Relaxed crystal structures

Pd9Te (Cmmm), relaxed in r2SCAN:
{"group": "Cmmm", "cell": {"a": 4.035, "b": 19.084, "c": 4.043}, "sites": [["Te", "2a", 0, 0, 0], ["Pd", "2c", 0.5, 0, 0.5], ["Pd", "4i", 0, 0.398, 0], ["Pd", "4j", 0, 0.1021, 0.5], ["Pd", "4i", 0, 0.2012, 0], ["Pd", "4j", 0, 0.2989, 0.5]]}

Pd9Te (P4/nmm), relaxed in r2SCAN:
{"group": "P4/nmm", "origin": 1, "cell": {"a": 4.008, "c": 19.452}, "sites": [["Pd", "2a", 0, 0, 0], ["Te", "2c", 0, 0.5, 0.105], ["Pd", "2c", 0, 0.5, 0.8939], ["Pd", "4f", 0, 0, 0.2079], ["Pd", "2c", 0, 0.5, 0.3065], ["Pd", "2c", 0, 0.5, 0.6935], ["Pd", "4f", 0, 0, 0.4036], ["Pd", "2c", 0, 0.5, 0.4998]]}

PdTe (P42/mmc), relaxed in r2SCAN:
{"group": "P4_2/mmc", "cell": {"a": 4.054, "c": 6.645}, "sites": [["Pd", "2c", 0, 0.5, 0], ["Te", "2e", 0, 0, 0.25]]}
